Relaxed structures: P41212 SiO2(001) on Pnma SrGd2O4(001)

3 cells of SiO2(001) on 2 of SrGd2O4(001), with [110] along [010]; the film is strained by −1.5% and −4.3% in the plane and +0.4% along its normal. The learned potential PET-MAD placed the film on the substrate, for up to three pairs of terminations. DFT then relaxed up to 6 Å on each side of the interface, with the rest of the substrate held and the rest of the film rigid, and the same atoms of each slab alone.

The interface (32 Gd, 130 O, 33 Si and 16 Sr atoms), relaxed in r2SCAN+rVV10:
211
Lattice="-6.9009 0 0 -3.4505 -10.0542 0 0 0 56" pbc="T T F"
O -6.037 -4.756 7.087
O -2.586 -4.756 7.087
O -7.763 -7.879 7.715
O -4.312 -7.879 7.715
Sr -6.038 -2.558 7.846
Sr -2.587 -2.558 7.846
Gd -7.763 -5.678 8.012
Gd -4.312 -5.678 8.012
Gd -9.488 -9.071 8.212
Gd -6.038 -9.071 8.212
O -4.313 -0.697 8.308
O -0.863 -0.697 8.308
O -7.763 -3.575 9.33
O -4.313 -3.575 9.33
O -6.039 -6.241 9.697
O -2.589 -6.241 9.697
O -9.489 -9.345 10.347
O -6.038 -9.345 10.347
Gd -4.313 -0.832 10.733
Gd -0.862 -0.832 10.733
Gd -6.038 -4.276 10.778
Gd -2.588 -4.276 10.778
Sr -7.764 -7.463 11.113
Sr -4.314 -7.463 11.113
O -6.038 -2.099 11.54
O -2.588 -2.099 11.54
O -7.763 -4.92 11.978
O -4.313 -4.92 11.978
O -7.763 -9.947 12.775
O -4.313 -9.947 12.775
O -6.038 -7.181 13.221
O -2.588 -7.181 13.221
Sr -4.313 -2.513 13.582
Sr -0.863 -2.513 13.582
Gd -9.489 -9.307 14.024
Gd -6.038 -9.307 14.024
Gd -7.763 -5.859 14.046
Gd -4.313 -5.859 14.046
O -6.038 -4.299 14.421
O -2.588 -4.299 14.421
O -6.038 -1.311 15.156
O -2.588 -1.311 15.156
O -7.763 -8.743 15.588
O -4.313 -8.743 15.588
O -7.763 -5.755 16.323
O -4.313 -5.755 16.323
Gd -6.038 -4.195 16.698
Gd -2.588 -4.195 16.698
Gd -4.313 -0.748 16.72
Gd -0.863 -0.748 16.72
Sr -6.038 -7.541 17.162
Sr -2.588 -7.541 17.162
O -7.763 -2.873 17.523
O -4.313 -2.873 17.523
O -6.038 -0.107 17.969
O -2.588 -0.107 17.969
O -6.038 -5.135 18.766
O -2.588 -5.135 18.766
O -7.763 -7.9 19.211
O -4.313 -7.9 19.211
Sr -6.038 -2.514 19.572
Sr -2.588 -2.514 19.572
Gd -9.489 -9.222 20.036
Gd -6.038 -9.222 20.036
Gd -7.763 -5.775 20.014
Gd -4.313 -5.775 20.014
O -4.313 -0.728 20.411
O -0.863 -0.728 20.411
O -7.763 -3.716 21.146
O -4.313 -3.716 21.146
O -6.038 -6.338 21.578
O -2.588 -6.338 21.578
O -9.489 -9.326 22.313
O -6.038 -9.326 22.313
Gd -6.038 -4.28 22.71
Gd -2.588 -4.28 22.71
Gd -4.313 -0.832 22.689
Gd -0.863 -0.832 22.689
Sr -7.763 -7.54 23.152
Sr -4.313 -7.54 23.152
O -6.038 -2.154 23.513
O -2.588 -2.154 23.513
O -7.763 -4.92 23.959
O -4.313 -4.92 23.959
O -7.745 -10.01 24.79
O -4.369 -10.045 24.814
O -2.581 -7.166 25.135
O -6.03 -7.181 25.196
Sr -7.71 -2.462 25.581
Sr -4.311 -2.433 25.55
Gd -9.507 -9.284 26.041
Gd -7.764 -5.871 25.992
Gd -4.281 -5.838 25.983
Gd -6.063 -9.245 26.103
O -2.551 -4.178 26.213
O -6.016 -4.264 26.387
O -5.964 -1.198 27.342
O -4.299 -8.776 27.431
O -2.738 -1.419 27.446
O -7.855 -8.702 27.492
O -7.836 -5.539 28.231
O -4.126 -5.487 28.201
Gd -2.502 -3.911 28.378
Gd -6.038 -4.227 28.62
Gd -4.326 -0.572 28.837
Gd -0.957 -0.693 28.88
O -7.636 -2.851 29.046
Sr -4.428 -7.506 29.389
O -6.159 -9.358 29.567
Sr -7.743 -7.499 29.615
O -4.064 -2.918 29.845
O -9.541 -9.157 30.141
O -5.98 -5.862 30.327
O -0.776 -0.856 31.15
Si -3.466 -9.592 31.515
Si -4.075 -2.896 31.468
Si -6.151 -5.242 31.783
O -4.543 -1.379 31.808
O -4.426 -8.255 31.856
O -7.701 -4.783 31.932
O -5.136 -3.998 32.003
O -2.708 -3.136 32.308
O -9.426 -9.568 32.851
O -5.93 -6.377 32.911
Si -1.45 -3.806 33.054
Si -4.693 -7.374 33.19
Si -4.778 -0.53 33.173
O -6.919 -9.717 33.521
O -3.38 -6.486 33.475
O -7.184 -2.831 33.603
O -1.864 -4.646 34.382
O -5.117 -1.488 34.427
O -5.052 -8.204 34.519
Si -6.063 -9.412 34.85
Si -2.607 -6.008 34.811
Si -6.139 -2.676 34.836
O -5.222 -3.958 35.206
O -1.7 -0.627 35.209
O -8.514 -7.197 35.259
O -7.007 -9.105 36.121
O -3.564 -5.738 36.085
O -6.958 -2.354 36.188
Si -8.252 -8.158 36.532
Si -4.801 -4.807 36.532
Si -1.351 -1.456 36.532
O -9.516 -9.061 36.952
O -6.065 -5.71 36.952
O -2.615 -2.358 36.952
O -7.889 -7.286 37.839
O -4.439 -3.935 37.839
O -0.989 -0.584 37.839
Si -3.506 -9.395 38.254
Si -6.956 -6.043 38.254
Si -3.506 -2.692 38.254
O -4.456 -8.162 38.665
O -7.906 -4.81 38.665
O -4.456 -1.459 38.665
O -9.517 -9.723 39.559
O -6.067 -6.372 39.559
O -2.616 -3.02 39.559
Si -4.811 -7.29 39.975
Si -1.361 -3.939 39.975
Si -4.811 -0.588 39.975
O -6.996 -9.74 40.393
O -3.546 -6.388 40.393
O -6.996 -3.037 40.393
O -5.174 -8.162 41.281
O -1.723 -4.811 41.281
O -5.174 -1.459 41.281
Si -6.107 -9.405 41.695
Si -2.657 -6.054 41.695
Si -6.107 -2.702 41.695
O -8.609 -7.287 42.108
O -5.159 -3.936 42.108
O -1.708 -0.585 42.108
O -6.996 -9.077 43.001
O -3.545 -5.726 43.001
O -6.996 -2.374 43.001
Si -8.252 -8.158 43.417
Si -4.801 -4.807 43.417
Si -1.351 -1.456 43.417
O -9.516 -9.061 43.837
O -6.065 -5.71 43.837
O -2.615 -2.358 43.837
O -7.907 -7.278 44.728
O -4.456 -3.926 44.728
O -1.006 -0.575 44.728
Si -3.523 -9.377 45.129
Si -6.973 -6.026 45.129
Si -3.523 -2.674 45.129
O -4.463 -8.124 45.514
O -7.913 -4.773 45.514
O -4.463 -1.421 45.514
O -9.55 -9.709 46.447
O -6.099 -6.358 46.447
O -2.649 -3.007 46.447
Si -4.824 -7.259 46.839
Si -1.373 -3.907 46.839
Si -4.824 -0.556 46.839
O -7.026 -9.665 47.231
O -3.575 -6.314 47.231
O -7.026 -2.962 47.231
O -5.114 -8.231 48.099
O -8.564 -4.88 48.099
O -5.114 -1.528 48.099
Si -5.78 -9.68 48.249
Si -2.33 -6.328 48.249
Si -5.78 -2.977 48.249
O -8.686 -7.518 49.007
O -5.236 -4.166 49.007
O -1.785 -0.815 49.007

The strained slab of P41212 SiO2(001) alone (66 O and 33 Si atoms), relaxed in r2SCAN+rVV10:
99
Lattice="-6.9009 0 0 -3.4505 -10.0542 0 0 0 33.6" pbc="T T F"
O -6.046 -6.254 7.347
Si -6.212 -5.483 8.639
O -1.081 -1.084 8.689
O -5.009 -4.221 8.827
O -7.615 -4.695 9.033
Si -3.974 -9.843 9.235
O -4.662 -8.416 9.332
Si -4.06 -3.108 9.272
O -4.523 -1.601 9.27
O -2.672 -3.293 9.948
O -9.472 -9.682 10.026
O -5.974 -6.252 10.108
Si -8.152 -4.011 10.354
Si -4.856 -7.304 10.504
Si -4.818 -0.578 10.511
O -3.469 -6.533 10.822
O -6.977 -9.768 10.897
O -7.065 -2.957 10.929
O -8.54 -4.902 11.654
O -5.198 -1.444 11.823
O -5.237 -8.106 11.873
Si -2.606 -6.105 12.109
Si -6.105 -9.413 12.217
Si -6.135 -2.709 12.215
O -8.566 -7.331 12.57
O -5.166 -3.948 12.57
O -1.672 -0.6 12.568
O -3.529 -5.723 13.396
O -7.019 -9.175 13.52
O -6.992 -2.428 13.541
Si -8.251 -8.194 13.88
Si -4.801 -4.842 13.88
Si -1.35 -1.491 13.88
O -9.515 -9.096 14.3
O -6.065 -5.745 14.3
O -2.614 -2.394 14.3
O -7.889 -7.322 15.187
O -4.438 -3.97 15.187
O -0.988 -0.619 15.187
Si -3.505 -9.43 15.601
Si -6.956 -6.079 15.601
Si -3.505 -2.727 15.601
O -4.455 -8.197 16.013
O -7.905 -4.846 16.013
O -4.455 -1.494 16.013
O -9.517 -9.758 16.907
O -6.066 -6.407 16.907
O -2.616 -3.055 16.907
Si -4.811 -7.326 17.323
Si -8.261 -3.974 17.323
Si -4.811 -0.623 17.323
O -6.996 -9.775 17.741
O -3.545 -6.424 17.741
O -6.996 -3.072 17.741
O -5.173 -8.197 18.629
O -1.722 -4.846 18.629
O -5.173 -1.495 18.629
Si -6.107 -9.44 19.044
Si -2.656 -6.089 19.044
Si -6.107 -2.737 19.044
O -8.609 -7.323 19.456
O -5.158 -3.971 19.456
O -1.708 -0.62 19.456
O -6.995 -9.112 20.349
O -3.544 -5.761 20.349
O -6.995 -2.409 20.349
Si -8.251 -8.194 20.765
Si -4.801 -4.842 20.765
Si -1.35 -1.491 20.765
O -9.515 -9.096 21.185
O -6.065 -5.745 21.185
O -2.614 -2.394 21.185
O -7.906 -7.313 22.076
O -4.455 -3.962 22.076
O -1.005 -0.61 22.076
Si -3.522 -9.412 22.477
Si -6.972 -6.061 22.477
Si -3.522 -2.71 22.477
O -4.462 -8.159 22.862
O -7.912 -4.808 22.862
O -4.462 -1.457 22.862
O -9.549 -9.745 23.795
O -6.098 -6.393 23.795
O -2.648 -3.042 23.795
Si -4.823 -7.294 24.187
Si -1.373 -3.942 24.187
Si -4.823 -0.591 24.187
O -7.025 -9.7 24.579
O -3.575 -6.349 24.579
O -7.025 -2.998 24.579
O -5.113 -8.267 25.448
O -8.564 -4.915 25.448
O -5.113 -1.564 25.448
Si -5.779 -9.715 25.597
Si -2.329 -6.364 25.597
Si -5.779 -3.012 25.597
O -8.686 -7.553 26.355
O -5.235 -4.202 26.355
O -1.785 -0.85 26.355

The interface (32 Gd, 130 O, 33 Si and 16 Sr atoms), relaxed in r2SCAN+rVV10:
211
Lattice="-6.9009 0 0 -3.4505 -10.0542 0 0 0 56" pbc="T T F"
O -6.037 -4.756 6.706
O -2.586 -4.756 6.706
O -7.763 -7.879 7.335
O -4.312 -7.879 7.335
Sr -6.038 -2.558 7.465
Sr -2.587 -2.558 7.465
Gd -7.763 -5.678 7.631
Gd -4.312 -5.678 7.631
Gd -9.488 -9.071 7.831
Gd -6.038 -9.071 7.831
O -4.313 -0.697 7.927
O -0.863 -0.697 7.927
O -7.763 -3.575 8.949
O -4.313 -3.575 8.949
O -6.039 -6.241 9.316
O -2.589 -6.241 9.316
O -9.489 -9.345 9.966
O -6.038 -9.345 9.966
Gd -6.038 -4.276 10.397
Gd -2.588 -4.276 10.397
Gd -4.313 -0.832 10.352
Gd -0.862 -0.832 10.352
Sr -7.764 -7.463 10.732
Sr -4.314 -7.463 10.732
O -6.038 -2.099 11.159
O -2.588 -2.099 11.159
O -7.763 -4.92 11.597
O -4.313 -4.92 11.597
O -7.763 -9.947 12.394
O -4.313 -9.947 12.394
O -6.038 -7.181 12.84
O -2.588 -7.181 12.84
Sr -4.313 -2.513 13.201
Sr -0.863 -2.513 13.201
Gd -9.489 -9.307 13.643
Gd -6.038 -9.307 13.643
Gd -7.763 -5.859 13.665
Gd -4.313 -5.859 13.665
O -6.038 -4.299 14.04
O -2.588 -4.299 14.04
O -6.038 -1.311 14.775
O -2.588 -1.311 14.775
O -7.763 -8.743 15.207
O -4.313 -8.743 15.207
O -7.763 -5.755 15.942
O -4.313 -5.755 15.942
Gd -6.038 -4.195 16.317
Gd -2.588 -4.195 16.317
Gd -4.313 -0.748 16.339
Gd -0.863 -0.748 16.339
Sr -6.038 -7.541 16.781
Sr -2.588 -7.541 16.781
O -7.763 -2.873 17.142
O -4.313 -2.873 17.142
O -6.038 -0.107 17.588
O -2.588 -0.107 17.588
O -6.038 -5.135 18.385
O -2.588 -5.135 18.385
O -7.763 -7.9 18.83
O -4.313 -7.9 18.83
Sr -6.038 -2.514 19.191
Sr -2.588 -2.514 19.191
Gd -7.763 -5.775 19.633
Gd -4.313 -5.775 19.633
Gd -9.489 -9.222 19.655
Gd -6.038 -9.222 19.655
O -4.313 -0.728 20.03
O -0.863 -0.728 20.03
O -7.763 -3.716 20.765
O -4.313 -3.716 20.765
O -6.038 -6.338 21.198
O -2.588 -6.338 21.198
O -9.489 -9.326 21.932
O -6.038 -9.326 21.932
Gd -6.038 -4.28 22.329
Gd -2.588 -4.28 22.329
Gd -4.313 -0.832 22.307
Gd -0.863 -0.832 22.307
Sr -7.763 -7.54 22.771
Sr -4.313 -7.54 22.771
O -6.038 -2.154 23.132
O -2.588 -2.154 23.132
O -7.763 -4.92 23.578
O -4.313 -4.92 23.578
O -4.32 -9.942 24.347
O -7.745 -9.969 24.369
O -6.046 -7.189 24.846
O -2.603 -7.157 24.807
Sr -7.749 -2.509 25.217
Sr -4.352 -2.514 25.254
Gd -9.488 -9.31 25.589
Gd -6.026 -9.338 25.58
Gd -7.782 -5.846 25.639
Gd -4.331 -5.842 25.636
O -2.605 -4.251 25.955
O -6.072 -4.325 26.139
O -2.536 -1.298 26.804
O -6.059 -1.197 26.75
O -7.794 -8.747 27.132
O -4.257 -8.762 27.163
O -7.908 -5.794 27.909
O -4.259 -5.813 27.91
Gd -2.625 -4.062 28.186
Gd -4.258 -0.754 28.313
Gd -0.848 -0.789 28.378
Sr -6.036 -7.731 28.521
Gd -6.072 -4.364 28.471
Sr -2.606 -7.445 28.569
O -4.431 -2.896 28.629
O -7.758 -2.936 28.924
O -6.008 -9.968 29.395
O -9.346 -9.761 29.751
O -6.152 -6.045 30.221
O -3.092 -4.615 30.509
O -7.887 -7.956 31.016
Si -9.075 -9.096 31.186
Si -6.846 -6.723 31.455
Si -3.046 -3.473 31.521
O -3.558 -8.343 31.632
O -4.03 -2.234 31.714
O -7.797 -5.682 32.236
O -5.334 -0.093 32.381
O -5.749 -7.226 32.56
O -2.076 -3.444 32.789
Si -4.273 -1.153 32.932
Si -4.293 -7.771 32.959
Si -7.862 -4.521 33.306
O -2.939 -0.367 33.349
O -6.486 -3.717 33.502
O -3.256 -6.689 33.599
O -4.537 -8.816 34.179
O -4.802 -1.921 34.253
Si -5.568 -9.954 34.658
O -8.318 -5.173 34.707
Si -5.61 -3.218 34.764
Si -2.271 -6.545 34.876
O -8.197 -7.799 35.156
O -4.59 -4.408 35.17
O -1.215 -1.137 35.151
O -6.517 -9.548 35.919
O -6.509 -2.906 36.065
O -3.143 -6.376 36.211
Si -7.785 -8.688 36.464
Si -4.335 -5.337 36.464
Si -0.884 -1.986 36.464
O -9.049 -9.591 36.883
O -5.599 -6.24 36.883
O -2.148 -2.889 36.883
O -7.423 -7.817 37.77
O -3.972 -4.465 37.77
O -0.522 -1.114 37.77
Si -9.94 -9.925 38.185
Si -6.49 -6.574 38.185
Si -3.039 -3.222 38.185
O -3.989 -8.692 38.596
O -7.439 -5.34 38.596
O -3.989 -1.989 38.596
O -5.6 -6.902 39.49
O -2.15 -3.55 39.49
O -5.6 -0.199 39.49
Si -4.345 -7.821 39.906
Si -7.795 -4.469 39.906
Si -4.345 -1.118 39.906
O -3.079 -6.918 40.324
O -6.53 -3.567 40.324
O -3.079 -0.216 40.324
O -4.707 -8.692 41.213
O -8.157 -5.341 41.213
O -4.707 -1.989 41.213
Si -5.641 -9.935 41.627
Si -9.091 -6.584 41.627
Si -5.641 -3.232 41.627
O -8.143 -7.818 42.039
O -4.692 -4.466 42.039
O -1.242 -1.115 42.039
O -6.529 -9.607 42.933
O -3.078 -6.256 42.933
O -6.529 -2.904 42.933
Si -7.785 -8.688 43.349
Si -4.335 -5.337 43.349
Si -0.884 -1.986 43.349
O -9.049 -9.591 43.769
O -5.599 -6.24 43.769
O -2.148 -2.889 43.769
O -7.432 -7.813 44.66
O -3.981 -4.461 44.66
O -0.531 -1.11 44.66
Si -9.95 -9.914 45.065
Si -6.5 -6.562 45.065
Si -3.05 -3.211 45.065
O -3.969 -8.658 45.475
O -7.42 -5.307 45.475
O -3.969 -1.955 45.475
O -5.613 -6.895 46.371
O -2.163 -3.543 46.371
O -5.613 -0.192 46.371
Si -4.326 -7.785 46.782
Si -7.777 -4.434 46.782
Si -4.326 -1.082 46.782
O -3.052 -6.878 47.175
O -6.503 -3.526 47.175
O -3.052 -0.175 47.175
O -4.755 -8.643 48.088
O -8.205 -5.291 48.088
O -4.755 -1.94 48.088
Si -6.244 -9.176 48.374
Si -2.794 -5.825 48.374
Si -6.244 -2.473 48.374
O -7.287 -8.695 49.352
O -3.837 -5.343 49.352
O -7.287 -1.992 49.352

The strained slab of P41212 SiO2(001) alone (66 O and 33 Si atoms), relaxed in r2SCAN+rVV10:
99
Lattice="-6.9009 0 0 -3.4505 -10.0542 0 0 0 33.6" pbc="T T F"
O -2.134 -2.582 7.172
O -5.911 -6.767 7.281
Si -6.793 -6.682 8.506
Si -2.805 -2.634 8.515
O -8.015 -7.858 8.721
O -3.917 -8.578 8.941
O -7.653 -5.34 8.941
O -4.178 -1.909 8.99
Si -9.26 -8.492 9.404
O -2.236 -3.364 9.854
O -5.878 -6.903 9.973
O -8.969 -9.905 10.114
Si -4.624 -7.82 10.199
Si -7.921 -4.401 10.18
Si -4.427 -1.027 10.316
O -2.995 -7.236 10.605
O -6.606 -3.598 10.675
O -3.021 -0.309 10.66
O -8.394 -5.259 11.501
O -4.79 -8.669 11.568
O -4.852 -1.929 11.585
Si -5.646 -9.967 11.976
Si -9.101 -6.605 11.951
Si -5.699 -3.254 11.954
O -8.097 -7.789 12.369
O -4.702 -4.466 12.362
O -1.207 -1.113 12.372
O -3.187 -6.372 13.194
O -6.587 -9.682 13.258
O -6.586 -2.987 13.282
Si -7.82 -8.725 13.662
Si -4.369 -5.374 13.662
Si -0.919 -2.022 13.662
O -9.084 -9.628 14.082
O -5.634 -6.277 14.082
O -2.183 -2.925 14.082
O -7.458 -7.853 14.968
O -4.007 -4.502 14.968
O -0.557 -1.151 14.968
Si -9.975 -9.962 15.383
Si -6.524 -6.61 15.383
Si -3.074 -3.259 15.383
O -4.024 -8.729 15.794
O -7.474 -5.377 15.794
O -4.024 -2.026 15.794
O -5.635 -6.939 16.688
O -2.185 -3.587 16.688
O -5.635 -0.236 16.688
Si -4.379 -7.857 17.104
Si -7.83 -4.506 17.104
Si -4.379 -1.154 17.104
O -3.114 -6.955 17.522
O -6.564 -3.604 17.522
O -3.114 -0.252 17.522
O -4.742 -8.729 18.411
O -8.192 -5.378 18.411
O -4.742 -2.026 18.411
Si -5.675 -9.972 18.825
Si -9.126 -6.621 18.825
Si -5.675 -3.269 18.825
O -8.178 -7.854 19.237
O -4.727 -4.503 19.237
O -1.277 -1.151 19.237
O -6.564 -9.644 20.131
O -3.113 -6.293 20.131
O -6.564 -2.941 20.131
Si -7.82 -8.725 20.547
Si -4.369 -5.374 20.547
Si -0.919 -2.022 20.547
O -9.084 -9.628 20.967
O -5.634 -6.277 20.967
O -2.183 -2.925 20.967
O -7.466 -7.849 21.858
O -4.016 -4.498 21.858
O -0.566 -1.147 21.858
Si -9.985 -9.951 22.262
Si -6.535 -6.599 22.262
Si -3.084 -3.248 22.262
O -4.004 -8.695 22.673
O -7.455 -5.344 22.673
O -4.004 -1.992 22.673
O -5.648 -6.932 23.569
O -2.198 -3.58 23.569
O -5.648 -0.229 23.569
Si -4.361 -7.822 23.98
Si -7.812 -4.471 23.98
Si -4.361 -1.119 23.98
O -3.087 -6.915 24.373
O -6.538 -3.563 24.373
O -3.087 -0.212 24.373
O -4.79 -8.68 25.286
O -8.24 -5.328 25.286
O -4.79 -1.977 25.286
Si -6.279 -9.213 25.572
Si -2.829 -5.862 25.572
Si -6.279 -2.51 25.572
O -7.322 -8.732 26.55
O -3.872 -5.38 26.55
O -7.322 -2.029 26.55
